Relaxed structures: Ca2ScRuO6

In Ca2ScRuO6, every Sc atom was replaced by Y, La or Lu. Each began in the structure of Ca2ScRuO6, and the atoms and the lattice relaxed within its symmetry.

Ca2YRuO6 (C2/m), spin-polarized, not the ground state, unstable to distortion according to a learned potential, relaxed in PBEsol (VASP):
{"group": "C2/m", "cell": {"a": 9.6, "b": 5.674, "c": 5.645, "beta": 123.98}, "sites": [["Ca", "4i", 0.2465, 0, 0.7187], ["O", "4i", 0.2289, 0.5, 0.8454], ["O", "8j", 0.0659, 0.261, 0.3339], ["Ru", "2d", 0, 0.5, 0.5], ["Y", "2a", 0, 0, 0]]}

Ca2YRuO6 (C2/m), spin-polarized, not the ground state, unstable to distortion according to a learned potential, relaxed in r2SCAN (VASP):
{"group": "C2/m", "cell": {"a": 9.671, "b": 5.699, "c": 5.679, "beta": 124.05}, "sites": [["Ca", "4i", 0.2463, 0, 0.7201], ["O", "4i", 0.2289, 0.5, 0.8436], ["O", "8j", 0.0649, 0.2614, 0.3332], ["Ru", "2d", 0, 0.5, 0.5], ["Y", "2a", 0, 0, 0]]}

Ca2LaRuO6 (C2/m), spin-polarized, unstable to distortion according to a learned potential, relaxed in PBEsol (VASP):
{"group": "C2/m", "cell": {"a": 9.734, "b": 5.795, "c": 5.754, "beta": 122.59}, "sites": [["Ca", "4i", 0.2455, 0, 0.7093], ["La", "2a", 0, 0, 0], ["O", "4i", 0.2161, 0.5, 0.8488], ["O", "8j", 0.0758, 0.2649, 0.3526], ["Ru", "2d", 0, 0.5, 0.5]]}

Ca2LaRuO6 (C2/m), spin-polarized, unstable to distortion according to a learned potential, relaxed in r2SCAN (VASP):
{"group": "C2/m", "cell": {"a": 9.812, "b": 5.821, "c": 5.79, "beta": 122.59}, "sites": [["Ca", "4i", 0.2451, 0, 0.7102], ["La", "2a", 0, 0, 0], ["O", "4i", 0.2158, 0.5, 0.8472], ["O", "8j", 0.0752, 0.2654, 0.3525], ["Ru", "2d", 0, 0.5, 0.5]]}

Ca2LuRuO6 (C2/m), spin-polarized, unstable to distortion according to a learned potential, relaxed in PBEsol (VASP):
{"group": "C2/m", "cell": {"a": 9.558, "b": 5.633, "c": 5.612, "beta": 124.34}, "sites": [["Ca", "4i", 0.247, 0, 0.7219], ["Lu", "2a", 0, 0, 0], ["O", "4i", 0.2325, 0.5, 0.8446], ["O", "8j", 0.0632, 0.2596, 0.3285], ["Ru", "2d", 0, 0.5, 0.5]]}

Ca2LuRuO6 (C2/m), spin-polarized, unstable to distortion according to a learned potential, relaxed in r2SCAN (VASP):
{"group": "C2/m", "cell": {"a": 9.625, "b": 5.657, "c": 5.646, "beta": 124.41}, "sites": [["Ca", "4i", 0.2469, 0, 0.7234], ["Lu", "2a", 0, 0, 0], ["O", "4i", 0.2326, 0.5, 0.8426], ["O", "8j", 0.062, 0.26, 0.3276], ["Ru", "2d", 0, 0.5, 0.5]]}

Ca2YRuO6 (C2/m), held on the lattice of Ca2ScRuO6, spin-polarized, relaxed in HSE06 (VASP):
{"group": "C2/m", "cell": {"a": 9.487, "b": 5.538, "c": 5.534, "beta": 124.98}, "sites": [["Ca", "4i", 0.2485, 0, 0.7255], ["O", "4i", 0.231, 0.5, 0.8489], ["O", "8j", 0.0657, 0.2618, 0.3341], ["Ru", "2d", 0, 0.5, 0.5], ["Y", "2a", 0, 0, 0]]}

Ca2YRuO6 (C2/m), held on the lattice of Ca2ScRuO6, spin-polarized, relaxed in PBEsol (VASP):
{"group": "C2/m", "cell": {"a": 9.449, "b": 5.521, "c": 5.527, "beta": 124.97}, "sites": [["Ca", "4i", 0.2483, 0, 0.7243], ["O", "4i", 0.2316, 0.5, 0.8528], ["O", "8j", 0.0678, 0.2608, 0.3355], ["Ru", "2d", 0, 0.5, 0.5], ["Y", "2a", 0, 0, 0]]}

Ca2YRuO6 (C2/m), held on the lattice of Ca2ScRuO6, spin-polarized, relaxed in r2SCAN (VASP):
{"group": "C2/m", "cell": {"a": 9.513, "b": 5.547, "c": 5.56, "beta": 125.01}, "sites": [["Ca", "4i", 0.2482, 0, 0.7255], ["O", "4i", 0.2316, 0.5, 0.8507], ["O", "8j", 0.0666, 0.2612, 0.3345], ["Ru", "2d", 0, 0.5, 0.5], ["Y", "2a", 0, 0, 0]]}
